Relaxed point defects in Li2MgZnN2 (P-4m2)

Each is one defect in a periodic cell, named by the atoms that it adds and removes. Nearby atoms may have rearranged, and its site needn't be the most stable one. Unless it was free, the lattice is the bulk crystal's, which may come from another functional.

Li in place of one N atom (Li33Mg16N31Zn16, charge +3, atomic moments summing to 0.4 μB), loosely relaxed in r2SCAN:
96
Lattice="-6.9469 -6.9469 0 6.9469 -6.9469 0 0 -6.9469 9.7958" pbc="T T T"
Li -3.5 -10.389 0
N -3.473 -8.684 1.189
N -0.001 -8.659 1.159
N 3.474 -8.684 1.189
N -3.489 -5.211 1.184
N 0.001 -5.209 1.197
N 3.49 -5.211 1.184
N -0.001 -1.76 1.161
Li -1.904 -12.157 2.438
Li 1.91 -12.157 2.443
Zn -3.465 -10.414 2.431
Zn 3.467 -10.414 2.429
Li -5.134 -8.768 2.386
Li 5.14 -8.767 2.385
Li -1.807 -8.599 2.383
Li 1.812 -8.597 2.384
Zn -3.478 -6.954 2.428
Zn 3.481 -6.953 2.431
Zn 0 -6.905 2.44
Li -1.752 -5.209 2.413
Li 1.758 -5.209 2.414
Zn 0 -3.513 2.44
Zn 0.002 -14.238 2.519
Zn 0.002 -10.075 2.516
N -1.66 -13.822 3.64
N 1.663 -13.823 3.642
Li 0 -12.156 3.602
N -1.66 -10.491 3.64
N 1.663 -10.489 3.641
N -5.195 -10.407 3.645
N 5.196 -10.407 3.645
N -1.751 -6.96 3.644
N 1.752 -6.959 3.645
Mg -1.717 -5.21 4.842
Mg 1.72 -5.21 4.843
Li -3.534 -10.4 4.904
Li 3.536 -10.401 4.902
Mg -5.218 -8.666 4.86
Mg -1.727 -8.701 4.859
Mg 1.729 -8.701 4.86
Mg 5.22 -8.666 4.86
Li -3.411 -6.968 4.901
Li 0.001 -6.958 4.869
Li 3.413 -6.969 4.903
Li 0.002 -3.461 4.869
Li 0.003 -13.912 5.023
Mg -1.836 -12.157 4.983
Mg 1.837 -12.156 4.986
Li 0.002 -10.4 5.022
N 0 -12.155 6.043
N 0 -15.623 6.077
N -3.524 -12.158 6.1
N 3.526 -12.157 6.1
N -3.473 -8.685 6.062
N 0 -8.689 6.076
N 3.474 -8.684 6.063
N 0.001 -5.21 6.052
Li -5.237 -12.157 7.245
Li 5.241 -12.157 7.242
Zn 0 -17.362 7.271
Li -1.733 -15.624 7.301
Li 1.736 -15.624 7.301
Zn -3.475 -13.896 7.33
Zn 3.475 -13.897 7.329
Zn -3.475 -10.42 7.331
Zn 3.475 -10.419 7.33
Li -1.732 -8.69 7.301
Li 1.735 -8.69 7.301
Zn 0 -6.95 7.272
Zn 0 -13.898 7.374
Li -1.737 -12.157 7.375
Li 1.741 -12.157 7.377
Zn 0 -10.412 7.374
N -1.721 -17.362 8.556
N 1.718 -17.364 8.556
N -5.228 -13.897 8.555
N -1.743 -13.889 8.562
N 1.742 -13.889 8.563
N 5.226 -13.9 8.556
N -1.743 -10.425 8.563
N 1.742 -10.425 8.564
Mg -5.044 -12.158 9.618
Mg 5.042 -12.157 9.614
Li -0.001 -17.26 9.66
Mg -1.749 -15.624 9.747
Mg 1.75 -15.627 9.748
Mg -1.749 -8.691 9.748
Mg 1.75 -8.689 9.749
Li -0.001 -7.055 9.66
Li -3.443 -13.924 9.793
Li 0.004 -13.89 9.792
Li 3.447 -13.928 9.794
Mg -1.73 -12.157 9.777
Mg 1.733 -12.157 9.778
Li -3.443 -10.392 9.794
Li 0.004 -10.424 9.792

Li in place of one N atom (Li33Mg16N31Zn16, charge -1, atomic moments summing to 0.5 μB), loosely relaxed in r2SCAN:
96
Lattice="-6.9469 -6.9469 0 6.9469 -6.9469 0 0 -6.9469 9.7958" pbc="T T T"
Mg 1.7 -12.077 0.024
Li -3.423 -10.453 0.008
Mg 5.186 -8.69 0.007
Mg -1.763 -8.624 0.026
Li -3.547 -6.918 0.05
Li 3.553 -6.848 0.007
Mg -1.731 -5.242 0.017
Mg 1.741 -5.197 0.003
Li -3.487 -3.508 0.007
Mg 1.745 -1.782 0.019
Mg -1.62 -12.106 0.109
N 0.044 -8.521 1.114
N -3.482 -8.725 1.196
N 3.493 -8.65 1.211
N -3.42 -5.288 1.206
N 0.006 -5.2 1.191
N 3.451 -5.193 1.216
N -0.023 -1.814 1.184
Zn 0.767 -10.385 1.649
Zn -0.237 -13.802 2.193
Zn 3.356 -10.439 2.416
Li -1.382 -9.099 2.447
Zn -0.085 -6.902 2.396
Zn -0.01 -3.501 2.401
Li 1.96 -12.419 2.487
Zn -3.555 -10.336 2.48
Li 5.179 -8.75 2.476
Li -5.349 -8.558 2.475
Li 1.712 -8.504 2.455
Zn -3.316 -7.157 2.5
Zn 3.471 -6.984 2.455
Li -1.815 -5.187 2.474
Li 1.739 -5.232 2.454
Li -2.062 -12.142 2.582
Li -0.123 -11.515 3.241
N -1.826 -13.937 3.741
N -5.245 -10.434 3.69
N 5.169 -10.437 3.684
N -1.695 -6.964 3.725
N 1.719 -6.955 3.695
N 1.852 -13.941 3.761
N -1.803 -10.528 3.792
N 1.671 -10.476 3.76
Li 0.02 -13.974 4.709
Li -0.012 -3.445 4.775
Mg 5.213 -12.16 4.923
Li -3.467 -10.481 4.926
Li 3.455 -10.457 4.892
Mg -5.163 -8.707 4.904
Mg -1.763 -8.722 4.886
Mg 1.712 -8.717 4.907
Mg 5.161 -8.703 4.919
Li -3.433 -6.953 4.936
Li -0.007 -6.975 4.854
Li 3.409 -6.982 4.92
Mg 1.719 -5.224 4.896
Mg -1.793 -12.24 5.009
Mg 1.761 -12.211 4.957
Li -0.035 -10.389 5.015
N -0.007 -15.627 6.052
N -3.518 -12.191 6.144
N -0.01 -12.159 6.107
N 3.49 -12.156 6.133
N -3.455 -8.697 6.118
N -0.018 -8.687 6.122
N 3.438 -8.681 6.123
N -0.002 -5.228 6.075
Zn 0.022 -17.383 7.156
Li 1.736 -15.609 7.315
Zn -0.005 -13.885 7.263
Zn -3.482 -10.412 7.333
Zn 3.47 -10.401 7.344
Li -1.737 -8.691 7.34
Zn -0.025 -6.932 7.297
Li -1.726 -15.627 7.369
Zn -3.485 -13.905 7.376
Zn 3.489 -13.891 7.354
Li -5.204 -12.164 7.354
Li -1.759 -12.152 7.408
Li 1.753 -12.149 7.374
Li 5.195 -12.135 7.418
Zn -0.006 -10.426 7.385
Li 1.712 -8.675 7.36
N 1.75 -17.321 8.446
N 1.756 -13.86 8.545
N -1.747 -17.334 8.551
N -5.238 -13.881 8.615
N -1.736 -13.887 8.557
N 5.226 -13.879 8.585
N -1.748 -10.434 8.594
N 1.729 -10.424 8.58
Li -0.003 -17.111 9.395
Mg 1.824 -15.576 9.747
Li 0.033 -13.876 9.712
Li 0.004 -7.112 9.661
Li -0.031 -10.436 9.792

Li in place of one N atom (Li33Mg16N31Zn16, charge -3, atomic moments summing to 0.5 μB), loosely relaxed in r2SCAN:
96
Lattice="-6.9469 -6.9469 0 6.9469 -6.9469 0 0 -6.9469 9.7958" pbc="T T T"
Li -3.453 -10.423 0.022
Li 3.465 -10.401 0.025
Mg -1.735 -8.676 0.016
Mg 1.747 -8.654 0.012
Li -3.481 -6.966 0.026
Li 3.497 -6.942 0.026
Mg 1.746 -1.763 0.012
Mg -1.733 -1.745 0.015
N -3.472 -8.684 1.213
N 3.477 -8.682 1.213
N 0.005 -8.509 1.18
N -3.412 -5.208 1.199
N -0.002 -5.209 1.188
N 3.409 -5.211 1.199
N 0.006 -1.91 1.181
Li 0.031 -12.156 1.267
Zn -0.022 -13.918 2.404
Zn -0.051 -10.397 2.406
Zn -0.001 -6.908 2.43
Li -1.751 -5.21 2.442
Li 1.748 -5.21 2.434
Zn -0.001 -3.511 2.433
Li -1.816 -12.17 2.485
Li 1.803 -12.143 2.507
Zn -3.459 -10.403 2.467
Zn 3.454 -10.401 2.47
Li -5.236 -8.685 2.46
Li -1.736 -8.661 2.466
Li 1.701 -8.696 2.459
Li 5.223 -8.694 2.466
Zn -3.506 -6.958 2.469
Zn 3.479 -6.974 2.47
N -5.219 -10.428 3.695
N 5.219 -10.431 3.698
N -1.731 -6.934 3.697
N 1.726 -6.94 3.695
N -1.832 -13.959 3.79
N 1.824 -13.948 3.788
N -1.832 -10.352 3.792
N 1.828 -10.367 3.787
Li 0.001 -13.905 4.844
Li 0.004 -10.409 4.844
Li -3.471 -13.899 4.926
Li 3.481 -13.892 4.927
Mg -1.732 -12.156 4.88
Mg 1.729 -12.157 4.892
Li -3.473 -10.415 4.923
Li 3.483 -10.423 4.927
Mg -5.19 -8.701 4.921
Mg -1.753 -8.661 4.924
Mg 1.759 -8.668 4.92
Mg 5.193 -8.704 4.924
Li 0.005 -6.948 4.89
Mg -1.735 -5.21 4.882
Mg 1.745 -5.21 4.869
Li 0.004 -3.474 4.894
N 0.001 -15.641 6.108
N -3.481 -12.157 6.107
N -0.005 -12.157 6.102
N 3.481 -12.158 6.108
N -3.473 -8.691 6.114
N 0.002 -8.674 6.108
N 3.474 -8.676 6.114
N 0.008 -5.212 6.069
Li 1.739 -15.627 7.349
Zn -3.456 -13.917 7.345
Zn 0.003 -13.892 7.325
Zn 3.461 -13.917 7.342
Li -5.206 -12.157 7.281
Li -1.739 -12.156 7.338
Li 1.747 -12.157 7.34
Li 5.208 -12.159 7.304
Zn -3.456 -10.398 7.343
Zn 0.003 -10.423 7.326
Zn 3.461 -10.399 7.341
Li 1.741 -8.688 7.35
Zn -0.001 -17.401 7.37
Li -1.736 -15.628 7.352
Li -1.737 -8.687 7.352
Zn 0 -6.917 7.368
N -1.797 -17.305 8.516
N 1.807 -17.291 8.519
N -5.14 -13.969 8.518
N 5.15 -13.955 8.517
N -1.728 -13.881 8.574
N 1.731 -13.877 8.567
N -1.727 -10.432 8.573
N 1.731 -10.436 8.568
Li 0.019 -17.253 9.749
Mg -5.155 -12.157 9.658
Mg 5.193 -12.155 9.684
Li 0.017 -7.057 9.743
Li -0.006 -13.862 9.784
Mg -1.728 -12.156 9.785
Mg 1.725 -12.157 9.784
Li -0.005 -10.451 9.785

Mg in place of one N atom (Li32Mg17N31Zn16, charge +1), loosely relaxed in r2SCAN:
96
Lattice="-6.9469 -6.9469 0 6.9469 -6.9469 0 0 -6.9469 9.7958" pbc="T T T"
Li 0.007 -3.512 0
Li 0.012 -7.082 0.091
N 0.012 -9.01 1.088
N -3.492 -8.721 1.169
N 3.501 -8.719 1.162
N -3.462 -5.239 1.163
N 0.003 -5.214 1.196
N 3.463 -5.245 1.162
N 0.002 -1.734 1.198
Mg 0.001 -10.885 2.235
Li 1.956 -8.673 2.341
Zn -3.515 -10.427 2.427
Zn 3.501 -10.414 2.422
Li -5.236 -8.691 2.43
Li -1.939 -8.711 2.357
Li 5.236 -8.691 2.425
Zn -3.477 -6.994 2.414
Zn 3.488 -6.983 2.417
Li -1.865 -5.161 2.434
Li 1.842 -5.181 2.423
Zn -0.002 -3.479 2.425
Zn 0 -13.89 2.462
Li 2.005 -12.258 2.53
Li -2.002 -12.249 2.535
Zn -0.025 -6.567 2.637
Zn 0.022 -8.781 3.161
N -1.772 -10.53 3.603
N 1.757 -10.511 3.599
N -1.719 -13.92 3.66
N 1.72 -13.92 3.662
N -5.216 -10.418 3.651
N 5.211 -10.413 3.65
N 1.871 -6.854 3.661
N -1.881 -6.832 3.671
Li 0.006 -3.48 4.8
Li -3.45 -13.881 4.883
Li 0.006 -13.937 4.926
Li 3.452 -13.868 4.878
Mg -1.716 -12.19 4.908
Mg 1.714 -12.182 4.906
Mg -5.182 -12.144 4.881
Mg 5.183 -12.134 4.889
Li -3.445 -10.449 4.873
Li -0.006 -10.415 4.948
Li 3.451 -10.445 4.868
Mg -5.197 -8.707 4.872
Mg -1.74 -8.671 4.903
Mg 1.744 -8.673 4.921
Mg 5.205 -8.705 4.872
Li -0.003 -6.993 4.975
N 0.001 -15.661 6.068
N -3.455 -12.187 6.105
N -0.001 -12.188 6.111
N 3.451 -12.181 6.107
N -3.474 -8.717 6.087
N 3.478 -8.707 6.09
N 0.001 -5.253 6.056
N -0.002 -8.712 6.231
Zn 0 -17.418 7.179
Li -1.739 -15.679 7.31
Li 1.737 -15.679 7.307
Zn -3.461 -13.927 7.327
Zn 3.457 -13.926 7.324
Li -5.216 -12.212 7.297
Li -1.72 -12.192 7.34
Li 1.718 -12.19 7.337
Li 5.215 -12.21 7.303
Zn -3.46 -10.476 7.322
Zn 3.458 -10.471 7.323
Li -1.748 -8.725 7.349
Zn -0.001 -13.944 7.38
Zn -0.003 -10.44 7.388
Li 1.739 -8.725 7.363
Zn -0.003 -7 7.373
N -1.743 -17.437 8.512
N 1.747 -17.441 8.507
N -1.726 -13.963 8.587
N 1.73 -13.966 8.585
N -5.203 -13.928 8.583
N 5.205 -13.929 8.58
N -1.736 -10.471 8.592
N 1.738 -10.467 8.595
Li -0.001 -17.356 9.467
Mg -1.743 -15.735 9.74
Mg 1.755 -15.744 9.733
Mg -5.095 -12.199 9.699
Mg 5.1 -12.203 9.703
Li -3.439 -13.97 9.772
Li 3.448 -13.974 9.773
Mg -1.715 -12.223 9.768
Mg 1.724 -12.221 9.763
Li -3.404 -10.463 9.774
Li 3.421 -10.46 9.774
Mg -1.722 -8.72 9.773
Mg 1.731 -8.72 9.781
Li 0.005 -7.043 9.755

Mg in place of one N atom (Li32Mg17N31Zn16, charge +3), loosely relaxed in r2SCAN:
96
Lattice="-6.9469 -6.9469 0 6.9469 -6.9469 0 0 -6.9469 9.7958" pbc="T T T"
N -3.512 -8.722 1.159
N -0.038 -8.671 1.198
N 3.435 -8.646 1.16
N -3.587 -5.21 1.244
N -0.052 -5.21 1.194
N 3.456 -5.21 1.198
N -0.039 -1.748 1.197
Mg 1.518 -12.153 2.341
Zn -3.506 -7.11 2.344
Zn -3.514 -10.449 2.431
Zn 3.438 -10.251 2.358
Li -5.243 -8.768 2.383
Li -1.821 -8.662 2.401
Li 5.137 -8.711 2.402
Li 1.707 -8.578 2.375
Zn -0.053 -6.924 2.445
Zn 3.445 -6.917 2.43
Li -1.684 -5.202 2.372
Li 1.69 -5.217 2.409
Zn -0.042 -3.494 2.446
Zn -0.115 -14.101 2.51
Li -1.782 -12.149 2.481
Zn -0.11 -10.195 2.525
N 1.717 -13.814 3.642
Li 3.537 -12.16 3.581
N 1.714 -10.499 3.644
N 5.105 -10.479 3.647
N -5.247 -10.401 3.645
N 1.699 -6.963 3.644
N -1.844 -6.884 3.645
N -1.769 -13.907 3.662
N -1.77 -10.404 3.663
Mg 1.731 -5.208 4.823
Mg 1.709 -15.604 4.858
Mg -1.79 -12.157 4.897
Li -6.914 -10.396 4.895
Li -3.509 -10.393 4.884
Mg -1.77 -8.651 4.869
Mg 1.707 -8.71 4.856
Mg 5.176 -8.713 4.87
Li 0.036 -6.968 4.892
Li 3.432 -6.973 4.879
Li -0.083 -13.894 4.951
Li 3.461 -13.924 4.959
Mg 1.621 -12.156 5.032
Li -0.089 -10.421 4.963
Li 3.46 -10.389 4.96
Mg -1.638 -5.208 4.956
N 3.461 -12.157 6.025
N -0.032 -15.624 6.064
N -3.513 -12.156 6.066
N -0.083 -12.158 6.127
N -3.505 -8.67 6.074
N -0.032 -8.69 6.064
N 3.44 -8.697 6.073
N 0.028 -5.21 6.085
Li -5.243 -12.155 7.181
Zn -0.02 -17.353 7.309
Li -1.772 -15.634 7.307
Li 1.709 -15.612 7.294
Zn -3.496 -13.905 7.287
Zn 3.44 -13.89 7.344
Li -1.781 -12.158 7.329
Li 5.212 -12.156 7.334
Zn -3.495 -10.409 7.296
Zn 3.437 -10.426 7.345
Li -1.768 -8.682 7.307
Li 1.707 -8.7 7.295
Zn -0.018 -6.96 7.302
Zn -0.049 -13.898 7.361
Li 1.689 -12.16 7.405
Zn -0.048 -10.42 7.365
N 1.711 -17.339 8.534
N -5.236 -13.926 8.532
N -1.748 -17.382 8.563
N -1.789 -13.902 8.573
N 1.703 -13.879 8.564
N 5.201 -13.883 8.561
N -1.788 -10.416 8.575
N 1.702 -10.437 8.563
Mg -5.046 -12.16 9.508
Li 0.003 -17.321 9.733
Li 3.458 -17.284 9.737
Mg 1.697 -15.605 9.739
Li -3.49 -13.991 9.72
Mg 5.088 -12.16 9.712
Mg 1.695 -8.715 9.741
Li 0.004 -6.998 9.723
Mg -1.758 -15.651 9.751
Mg 5.185 -15.612 9.75
Li -0.049 -13.871 9.788
Li 3.423 -13.906 9.79
Mg -1.799 -12.162 9.761
Mg 1.701 -12.156 9.789
Li -0.057 -10.445 9.792
Li 3.43 -10.411 9.79

Mg in place of one N atom (Li32Mg17N31Zn16, charge +5), loosely relaxed in r2SCAN:
96
Lattice="-6.9469 -6.9469 0 6.9469 -6.9469 0 0 -6.9469 9.7958" pbc="T T T"
Li -3.525 -10.364 0.024
Li 3.53 -10.364 0.023
Li -3.417 -7.001 0.028
Li 3.422 -7.002 0.026
Li 0.004 -6.94 0.024
Li 0.005 -3.48 0.029
N -0.001 -8.65 1.13
N -0.001 -1.771 1.133
N -3.473 -8.683 1.193
N 3.474 -8.684 1.193
N -3.474 -5.21 1.178
N -0.001 -5.21 1.206
N 3.472 -5.209 1.181
Li -5.132 -8.804 2.339
Li 5.134 -8.81 2.337
Li -1.812 -8.558 2.336
Li 1.817 -8.565 2.338
Li 2.045 -12.157 2.445
Zn -3.479 -10.388 2.438
Zn 3.478 -10.393 2.437
Zn -3.471 -6.977 2.441
Zn 3.47 -6.979 2.439
Li -1.768 -5.212 2.402
Li 1.773 -5.21 2.403
Zn -0.004 -14.371 2.538
Li -2.049 -12.156 2.452
Zn -0.003 -9.946 2.536
Zn 0.002 -6.882 2.451
Zn 0 -3.54 2.457
N -1.603 -13.751 3.622
N 1.606 -13.753 3.617
Mg -0.002 -12.157 3.647
N -1.604 -10.564 3.623
N 1.606 -10.562 3.618
N -5.191 -10.394 3.637
N 5.192 -10.395 3.636
N -1.754 -6.972 3.635
N 1.756 -6.974 3.635
Mg -1.731 -15.593 4.839
Mg 1.73 -15.592 4.84
Mg -1.73 -8.722 4.838
Mg 1.729 -8.722 4.839
Mg -1.693 -5.21 4.821
Mg 1.694 -5.211 4.822
Li 0.003 -17.336 4.877
Li -3.599 -10.396 4.946
Li 3.604 -10.396 4.946
Li 0.002 -6.977 4.872
Li 3.345 -6.972 4.949
Li -3.339 -6.971 4.951
Li 0.001 -13.95 5.113
Mg -1.925 -12.158 5.064
Mg 1.925 -12.158 5.061
Li 0.001 -10.365 5.117
N 0 -12.158 5.973
N -0.001 -5.21 6.035
N -0.001 -15.625 6.072
N -3.581 -12.157 6.123
N 3.579 -12.157 6.124
N -3.474 -8.68 6.05
N -0.001 -8.688 6.073
N 3.472 -8.686 6.05
Zn 0.002 -17.354 7.248
Li -5.28 -12.156 7.211
Li 5.284 -12.156 7.214
Zn 0.002 -6.957 7.245
Li -1.75 -15.627 7.276
Li 1.758 -15.628 7.277
Zn -3.472 -10.431 7.348
Zn 3.475 -10.431 7.349
Li -1.749 -8.685 7.276
Li 1.758 -8.684 7.276
Zn -3.473 -13.882 7.353
Zn 0.003 -13.944 7.418
Zn 3.475 -13.883 7.352
Li -1.695 -12.156 7.402
Li 1.704 -12.156 7.402
Zn 0.003 -10.367 7.421
N 1.71 -17.364 8.549
N -5.238 -13.897 8.548
N -1.712 -17.365 8.55
N -1.741 -13.887 8.56
N 1.742 -13.886 8.561
N 5.236 -13.896 8.55
N -1.742 -10.425 8.56
N 1.742 -10.426 8.562
Mg -4.933 -12.158 9.533
Mg 4.933 -12.157 9.538
Li 0.002 -17.248 9.611
Li 0.003 -7.068 9.609
Mg -1.748 -15.632 9.722
Mg 1.75 -15.632 9.724
Mg -1.747 -8.682 9.724
Mg 1.749 -8.682 9.724
Mg -1.718 -12.156 9.778
Mg 1.719 -12.157 9.779

Mg in place of one N atom (Li32Mg17N31Zn16, charge -1, atomic moments summing to 0.9 μB), loosely relaxed in r2SCAN:
96
Lattice="-6.9469 -6.9469 0 6.9469 -6.9469 0 0 -6.9469 9.7958" pbc="T T T"
Mg -1.704 -8.613 0.007
Li -3.511 -6.879 0.03
Mg -1.686 -5.211 0.033
Mg 1.828 -5.211 0.004
Li -3.51 -3.546 0.029
Mg -1.703 -1.811 0.008
Mg 1.625 -12.157 0.119
N 0.076 -8.527 1.136
N 0.078 -1.894 1.135
N -3.417 -8.707 1.18
N 3.53 -8.665 1.18
N -3.368 -5.212 1.22
N 0.058 -5.21 1.179
N 3.564 -5.214 1.284
Zn 0.462 -13.743 2.001
Zn 0.468 -10.571 1.999
Zn -3.469 -10.284 2.419
Zn 3.479 -7.09 2.419
Zn -0.028 -6.92 2.379
Li 1.645 -5.212 2.445
Zn -0.026 -3.501 2.379
Mg -1.428 -12.156 2.525
Zn 3.586 -10.291 2.452
Li -1.46 -8.935 2.457
Li -5.245 -8.736 2.473
Li 1.702 -8.63 2.473
Li 5.485 -8.44 2.457
Zn -3.359 -7.081 2.451
Li -1.761 -5.21 2.465
Li 2.109 -12.159 2.58
N 1.87 -13.94 3.708
Li -3.489 -12.159 3.659
N -5.194 -10.476 3.71
N 1.87 -10.374 3.709
N 5.255 -10.384 3.694
N -1.692 -6.983 3.694
N 1.752 -6.892 3.71
N -1.962 -13.787 3.838
N -1.962 -10.528 3.838
Li -0.013 -13.854 4.552
Li -0.013 -10.459 4.55
Li 6.915 -10.339 4.819
Li -0.033 -7.028 4.821
Mg -1.785 -15.571 4.917
Mg 1.754 -15.609 4.914
Mg 1.757 -12.157 4.915
Li 3.514 -10.425 4.905
Mg -1.785 -8.743 4.916
Mg 1.754 -8.705 4.915
Li -3.433 -6.941 4.903
Mg -1.724 -5.21 4.885
Li -3.559 -10.392 5.023
Li 3.388 -6.976 5.024
Mg 1.594 -5.211 5.009
Mg -1.736 -12.158 5.154
N -0.003 -15.618 6.059
N -3.557 -12.158 6.142
N 0.048 -12.158 6.113
N 3.5 -12.157 6.09
N -3.482 -8.691 6.131
N -0.003 -8.696 6.06
N 3.466 -8.677 6.133
N -0.068 -5.211 6.114
Zn 0.035 -13.897 7.238
Zn 0.036 -10.419 7.235
Zn 0.004 -17.377 7.267
Zn 3.488 -13.91 7.33
Li 5.196 -12.157 7.317
Zn 3.489 -10.406 7.331
Li -1.719 -8.698 7.35
Zn 0.002 -6.937 7.269
Li -1.717 -15.618 7.35
Li 1.754 -15.632 7.351
Zn -3.466 -13.901 7.393
Li 1.774 -12.158 7.362
Zn -3.467 -10.414 7.391
Li 1.752 -8.683 7.352
Li -5.19 -12.158 7.457
Li -1.703 -12.158 7.49
N -1.719 -17.322 8.528
N 1.763 -17.334 8.54
N -5.185 -13.929 8.541
N 5.227 -13.942 8.528
N -1.707 -13.867 8.562
N 1.792 -13.869 8.557
N -1.707 -10.449 8.561
N 1.792 -10.447 8.557
Li 0.024 -17.16 9.58
Li 0.026 -7.158 9.581
Mg -1.557 -19.107 9.712
Li 0.073 -13.853 9.709
Li 0.072 -10.462 9.707
Li -3.334 -17.396 9.783
Mg -5.133 -15.674 9.784
Mg 1.812 -15.59 9.786
Li 3.61 -13.871 9.781

Mg in place of one N atom (Li32Mg17N31Zn16, charge -3), loosely relaxed in r2SCAN:
96
Lattice="-6.9469 -6.9469 0 6.9469 -6.9469 0 0 -6.9469 9.7958" pbc="T T T"
Li -3.494 -10.386 0.021
Li 3.504 -10.374 0.019
Mg -1.723 -8.695 0.024
Mg 1.735 -8.677 0.009
Mg 5.226 -8.67 0.025
Li -3.444 -6.991 0.021
Li 3.456 -6.978 0.024
Li -0.001 -6.919 0.009
Li 0 -3.5 0.012
Mg 1.733 -1.741 0.012
N -3.475 -8.682 1.209
N 3.473 -8.685 1.208
N 0.006 -8.501 1.192
N -3.369 -5.208 1.2
N 0 -5.21 1.19
N 3.365 -5.21 1.199
N 0.007 -1.921 1.196
Mg 0.031 -12.163 1.26
Zn 0 -6.902 2.437
Li -1.74 -5.212 2.438
Li 1.74 -5.21 2.423
Zn -0.001 -3.519 2.442
Zn -0.06 -14.074 2.515
Li -1.904 -12.164 2.526
Li 1.895 -12.148 2.546
Zn -3.466 -10.396 2.457
Zn 3.453 -10.406 2.457
Zn -0.073 -10.24 2.521
Li -5.216 -8.705 2.457
Li 1.727 -8.673 2.456
Li 5.18 -8.734 2.472
Li -1.772 -8.627 2.471
Zn -3.503 -6.957 2.457
Zn 3.476 -6.977 2.459
N -5.216 -10.429 3.694
N 5.217 -10.435 3.7
N -1.731 -6.932 3.699
N 1.73 -6.939 3.694
N -1.844 -13.97 3.814
N 1.823 -13.949 3.795
N 1.826 -10.366 3.795
N -1.844 -10.343 3.815
Li -3.468 -13.904 4.925
Li -0.001 -13.909 4.911
Li 3.476 -13.897 4.924
Mg -1.728 -12.157 4.898
Mg 1.722 -12.158 4.909
Li -3.47 -10.41 4.923
Li 0.001 -10.404 4.913
Li 3.478 -10.419 4.924
Mg -5.191 -8.704 4.92
Mg -1.753 -8.65 4.933
Mg 1.759 -8.665 4.92
Mg 5.195 -8.716 4.933
Li 0.007 -6.939 4.878
Mg -1.745 -5.211 4.872
Mg 1.755 -5.211 4.852
Li 0.007 -3.482 4.885
N 0.004 -15.638 6.105
N -3.479 -12.157 6.095
N -0.005 -12.156 6.12
N 3.48 -12.158 6.1
N -3.472 -8.684 6.109
N 0.005 -8.676 6.104
N 3.475 -8.682 6.11
N 0.011 -5.21 6.055
Li -5.211 -12.156 7.234
Zn 0.007 -17.381 7.331
Li 1.752 -15.618 7.342
Zn -3.45 -13.921 7.329
Zn 3.463 -13.911 7.329
Li -1.738 -12.157 7.342
Li 1.745 -12.157 7.342
Li 5.23 -12.158 7.265
Zn -3.446 -10.393 7.327
Zn 3.461 -10.406 7.329
Li 1.752 -8.696 7.343
Zn 0.009 -6.935 7.324
Li -1.738 -15.628 7.355
Zn 0.005 -13.896 7.355
Zn 0.005 -10.415 7.357
Li -1.737 -8.685 7.356
N -1.799 -17.301 8.495
N 1.823 -17.277 8.483
N -5.126 -13.982 8.483
N 5.151 -13.958 8.494
N -1.721 -13.89 8.576
N 1.731 -13.882 8.573
N -1.72 -10.422 8.577
N 1.731 -10.43 8.574
Mg -5.001 -12.155 9.562
Mg 5.023 -12.155 9.608
Li 0.014 -17.27 9.684
Li 0.014 -7.038 9.67
Mg -1.709 -12.156 9.784
Mg 1.711 -12.157 9.78

Mg in place of one N atom (Li32Mg17N31Zn16, charge +2, atomic moments summing to 0.7 μB), loosely relaxed in r2SCAN:
96
Lattice="-6.9469 -6.9469 0 6.9469 -6.9469 0 0 -6.9469 9.7958" pbc="T T T"
Li 0.006 -7.042 0.047
N 0.006 -8.93 1.162
N -3.487 -8.717 1.175
N 3.495 -8.716 1.171
N -3.461 -5.239 1.18
N 0.002 -5.203 1.184
N 3.462 -5.242 1.18
N 0.001 -1.73 1.207
Mg -0.002 -10.857 2.249
Li 1.946 -8.701 2.342
Zn -3.518 -10.416 2.422
Zn 3.511 -10.411 2.419
Li -5.234 -8.689 2.428
Li -1.926 -8.721 2.351
Li 5.235 -8.69 2.425
Zn -3.466 -7.005 2.409
Zn 3.473 -6.997 2.409
Li -1.844 -5.161 2.413
Li 1.832 -5.172 2.408
Zn -0.001 -3.478 2.424
Zn -0.001 -13.896 2.462
Li 2.006 -12.257 2.527
Li -2.003 -12.249 2.532
Zn -0.015 -6.599 2.56
Zn 0.022 -8.811 3.225
N -1.719 -10.475 3.613
N 1.709 -10.46 3.611
N 1.782 -6.946 3.648
N -1.733 -13.914 3.656
N 1.733 -13.914 3.659
N -5.21 -10.438 3.651
N 5.208 -10.435 3.65
N -1.791 -6.932 3.653
Li 0.005 -3.496 4.813
Li -3.441 -13.893 4.883
Li 0.005 -13.933 4.931
Li 3.444 -13.883 4.877
Mg -1.713 -12.184 4.907
Mg 1.714 -12.178 4.906
Li -3.481 -10.466 4.878
Li 3.485 -10.464 4.874
Mg -5.205 -8.713 4.876
Mg -1.772 -8.703 4.939
Mg 5.214 -8.712 4.875
Mg -1.744 -5.222 4.876
Mg 1.746 -5.228 4.872
Li -0.002 -10.446 4.977
Mg 1.778 -8.703 4.953
Li -0.001 -6.999 4.978
N 0.002 -15.661 6.068
N -3.465 -12.192 6.084
N 0 -12.187 6.108
N 3.464 -12.186 6.084
N -3.486 -8.719 6.093
N 3.492 -8.71 6.095
N 0.001 -5.262 6.056
N -0.001 -8.718 6.178
Zn -0.002 -17.416 7.19
Li -1.736 -15.669 7.307
Li 1.734 -15.672 7.306
Zn -3.462 -13.926 7.325
Zn 3.457 -13.927 7.321
Li -5.219 -12.205 7.293
Li -1.724 -12.192 7.334
Li 1.725 -12.189 7.332
Li 5.217 -12.206 7.296
Zn -3.469 -10.469 7.322
Zn 3.468 -10.464 7.322
Zn 0 -13.935 7.367
Zn -0.002 -10.453 7.385
Li -1.75 -8.724 7.369
Li 1.743 -8.724 7.38
Zn -0.003 -6.99 7.364
N -1.735 -17.421 8.527
N 1.736 -17.425 8.524
N -1.729 -13.951 8.581
N 1.73 -13.953 8.58
N -5.209 -13.926 8.578
N 5.209 -13.927 8.576
N -1.739 -10.46 8.583
N 1.74 -10.458 8.586
Li -0.001 -17.323 9.49
Mg -1.746 -15.707 9.746
Mg 1.753 -15.712 9.743
Mg -5.096 -12.195 9.697
Mg 5.099 -12.197 9.699
Li 0.002 -7.044 9.747
Li -3.444 -13.962 9.768
Li 3.449 -13.966 9.766
Mg -1.722 -12.208 9.758
Mg 1.729 -12.207 9.756
Li 0.004 -10.456 9.789
Li -3.42 -10.448 9.771
Li 3.43 -10.445 9.772
Mg -1.726 -8.716 9.78
Mg 1.733 -8.715 9.786
